Relaxed structures from a DFT study of the reaction RhCl(PF3)* → RhCl* + PF3* on Rh(111) precovered with 6.0 O per nm²

They can include metastable forms and reference structures, such as a clean host or a free molecule. Learned potentials proposed many of the starting structures, and made any amorphous part.

A slab (O6Rh64), relaxed in rev-vdW-DF2 with the first 32 atoms held:
70
Lattice="10.7803 0 0 -5.3901 9.336 0 0 0 22.5" pbc="T T F"
Rh 0 1.556 6
Rh 2.695 1.556 6
Rh 5.39 1.556 6
Rh 8.085 1.556 6
Rh -1.347 3.89 6
Rh 1.347 3.89 6
Rh 4.043 3.89 6
Rh 6.738 3.89 6
Rh -2.695 6.224 6
Rh 0 6.224 6
Rh 2.695 6.224 6
Rh 5.39 6.224 6
Rh -4.043 8.558 6
Rh -1.348 8.558 6
Rh 1.348 8.558 6
Rh 4.043 8.558 6
Rh 1.347 0.778 8.2
Rh 4.043 0.778 8.2
Rh 6.738 0.778 8.2
Rh 9.433 0.778 8.2
Rh 0 3.112 8.2
Rh 2.695 3.112 8.2
Rh 5.39 3.112 8.2
Rh 8.085 3.112 8.2
Rh -1.347 5.446 8.2
Rh 1.347 5.446 8.2
Rh 4.043 5.446 8.2
Rh 6.738 5.446 8.2
Rh -2.695 7.78 8.2
Rh 0 7.78 8.2
Rh 2.695 7.78 8.2
Rh 5.39 7.78 8.2
Rh 8.094 0 10.338
Rh 4.048 2.327 10.344
Rh 0.003 4.667 10.342
Rh -0.005 0.012 10.364
Rh 2.675 0 10.404
Rh 5.382 0.003 10.36
Rh 1.349 2.332 10.369
Rh 6.734 2.338 10.362
Rh 9.425 2.336 10.4
Rh 2.691 4.657 10.386
Rh 5.392 4.667 10.387
Rh 8.087 4.662 10.354
Rh -1.373 6.992 10.377
Rh 1.349 7.014 10.374
Rh 4.063 7.004 10.366
Rh 6.735 7.002 10.353
Rh 2.68 6.232 12.536
Rh 0.031 6.309 12.523
Rh -1.362 8.52 12.518
Rh 8.033 1.516 12.552
Rh 2.755 1.552 12.576
Rh 1.32 3.946 12.581
Rh 4.02 3.932 12.599
Rh 6.751 3.901 12.555
Rh 5.321 6.189 12.604
Rh 1.353 8.547 12.606
Rh 4.027 8.534 12.58
Rh 0.012 1.6 12.662
Rh 5.391 1.567 12.721
Rh -1.322 3.897 12.667
Rh -2.65 6.232 12.697
Rh -4.017 8.607 12.687
O 10.659 0.002 13.843
O 6.638 6.964 13.818
O 6.786 0.718 13.89
O 3.969 2.424 13.875
O 0.079 3.18 13.908
O 8.027 4.588 13.864
